Relaxed structures: Fm-3m Al(100) on Fm-3m PbSe(100)

9 cells of Al(100) on 4 of PbSe(100), with [01-1] along [011]; the film is strained by +3.0% and +3.0% in the plane and −2.9% along its normal. The learned potential PET-MAD placed the film on the substrate, for up to three pairs of terminations. DFT then relaxed up to 6 Å on each side of the interface, with the rest of the substrate held and the rest of the film rigid, and the same atoms of each slab alone.

The interface (Al54Pb32Se32), relaxed in r2SCAN+rVV10:
118
Lattice="8.6904 0 0 0 8.6904 0 0 0 48" pbc="T T F"
Pb 2.167 2.171 7.034
Pb 6.513 2.171 7.034
Se 4.343 4.338 7.014
Se 8.688 4.338 7.014
Pb 2.167 6.516 7.034
Pb 6.513 6.516 7.034
Se 4.343 8.683 7.014
Se 8.688 8.683 7.014
Pb 4.342 0 9.911
Pb 8.687 0 9.911
Se 2.168 2.169 9.919
Se 6.513 2.169 9.919
Pb 4.342 4.345 9.911
Pb 8.687 4.345 9.911
Se 2.168 6.514 9.919
Se 6.513 6.514 9.919
Se 0 0 13.12
Se 4.345 0 13.12
Pb 2.173 2.173 13.12
Pb 6.518 2.173 13.12
Se 0 4.345 13.12
Se 4.345 4.345 13.12
Pb 2.173 6.518 13.12
Pb 6.518 6.518 13.12
Pb 0 0 16.193
Pb 4.345 0 16.193
Se 2.173 2.173 16.193
Se 6.518 2.173 16.193
Pb 0 4.345 16.193
Pb 4.345 4.345 16.193
Se 2.173 6.518 16.193
Se 6.518 6.518 16.193
Se 0 0 19.265
Se 4.345 0 19.265
Pb 2.173 2.173 19.265
Pb 6.518 2.173 19.265
Se 0 4.345 19.265
Se 4.345 4.345 19.265
Pb 2.173 6.518 19.265
Pb 6.518 6.518 19.265
Pb 0 0 22.338
Pb 4.345 0 22.338
Se 2.173 2.173 22.338
Se 6.518 2.173 22.338
Pb 0 4.345 22.338
Pb 4.345 4.345 22.338
Se 2.173 6.518 22.338
Se 6.518 6.518 22.338
Se 0 8.683 25.294
Pb 2.167 2.155 25.384
Pb 6.519 2.155 25.385
Se 0 4.337 25.366
Se 4.345 4.338 25.362
Pb 2.168 6.507 25.387
Pb 6.519 6.507 25.389
Se 4.346 8.682 25.366
Pb 4.34 4.309 28.429
Pb 8.685 4.311 28.52
Pb 4.341 8.656 28.52
Pb 8.685 8.652 28.532
Se 2.177 2.15 28.629
Se 6.501 2.152 28.629
Se 2.183 6.47 28.63
Se 6.496 6.468 28.629
Al 2.893 2.853 31.077
Al 5.762 2.853 31.077
Al 2.892 5.722 31.079
Al 5.763 5.723 31.079
Al 8.674 2.876 31.336
Al 8.673 5.689 31.335
Al 2.918 8.635 31.336
Al 5.732 8.634 31.336
Al 8.673 8.634 31.402
Al 4.326 1.438 33.132
Al 1.479 4.285 33.131
Al 4.327 4.286 33.129
Al 7.174 4.285 33.128
Al 4.326 7.134 33.128
Al 1.457 1.417 33.16
Al 7.196 1.416 33.158
Al 1.456 7.156 33.157
Al 7.197 7.157 33.156
Al 8.671 2.859 35.034
Al 8.672 5.712 35.034
Al 2.9 8.631 35.034
Al 5.753 8.631 35.034
Al 8.672 8.632 35.036
Al 2.887 2.847 35.053
Al 5.766 2.847 35.052
Al 2.888 5.726 35.052
Al 5.766 5.726 35.051
Al 1.43 1.39 37.099
Al 4.327 1.39 37.099
Al 7.223 1.39 37.099
Al 1.43 4.287 37.099
Al 4.327 4.287 37.099
Al 7.223 4.287 37.099
Al 1.43 7.183 37.099
Al 4.327 7.183 37.099
Al 7.223 7.183 37.099
Al 2.878 2.838 39.062
Al 5.774 2.838 39.062
Al 8.671 2.838 39.062
Al 2.878 5.734 39.062
Al 5.774 5.734 39.062
Al 8.671 5.734 39.062
Al 2.878 8.631 39.062
Al 5.774 8.631 39.062
Al 8.671 8.631 39.062
Al 1.427 1.387 41.044
Al 4.324 1.387 41.044
Al 7.221 1.387 41.044
Al 1.427 4.284 41.044
Al 4.324 4.284 41.044
Al 7.221 4.284 41.044
Al 1.427 7.18 41.044
Al 4.324 7.18 41.044
Al 7.221 7.18 41.044

The strained slab of Fm-3m Al(100) alone (Al54), relaxed in r2SCAN+rVV10:
54
Lattice="8.6904 0 0 0 8.6904 0 0 0 23.04" pbc="T T F"
Al 2.88 2.837 6.597
Al 5.776 2.837 6.597
Al 8.673 2.837 6.597
Al 2.88 5.734 6.597
Al 5.776 5.734 6.597
Al 8.673 5.734 6.597
Al 2.88 8.63 6.597
Al 5.776 8.63 6.597
Al 8.673 8.63 6.597
Al 1.431 1.388 8.541
Al 4.328 1.388 8.541
Al 7.225 1.388 8.541
Al 1.431 4.285 8.541
Al 4.328 4.285 8.541
Al 7.225 4.285 8.541
Al 1.431 7.182 8.541
Al 4.328 7.182 8.541
Al 7.225 7.182 8.541
Al 2.88 2.837 10.442
Al 5.777 2.837 10.442
Al 8.673 2.837 10.442
Al 2.88 5.734 10.442
Al 5.777 5.734 10.442
Al 8.673 5.734 10.442
Al 2.88 8.631 10.442
Al 5.777 8.631 10.442
Al 8.673 8.631 10.442
Al 1.432 1.389 12.505
Al 4.329 1.389 12.505
Al 7.226 1.389 12.505
Al 1.432 4.286 12.505
Al 4.329 4.286 12.505
Al 7.226 4.286 12.505
Al 1.432 7.183 12.505
Al 4.329 7.183 12.505
Al 7.226 7.183 12.505
Al 2.88 2.837 14.468
Al 5.777 2.837 14.468
Al 8.673 2.837 14.468
Al 2.88 5.734 14.468
Al 5.777 5.734 14.468
Al 8.673 5.734 14.468
Al 2.88 8.631 14.468
Al 5.777 8.631 14.468
Al 8.673 8.631 14.468
Al 1.429 1.386 16.45
Al 4.326 1.386 16.45
Al 7.223 1.386 16.45
Al 1.429 4.283 16.45
Al 4.326 4.283 16.45
Al 7.223 4.283 16.45
Al 1.429 7.18 16.45
Al 4.326 7.18 16.45
Al 7.223 7.18 16.45
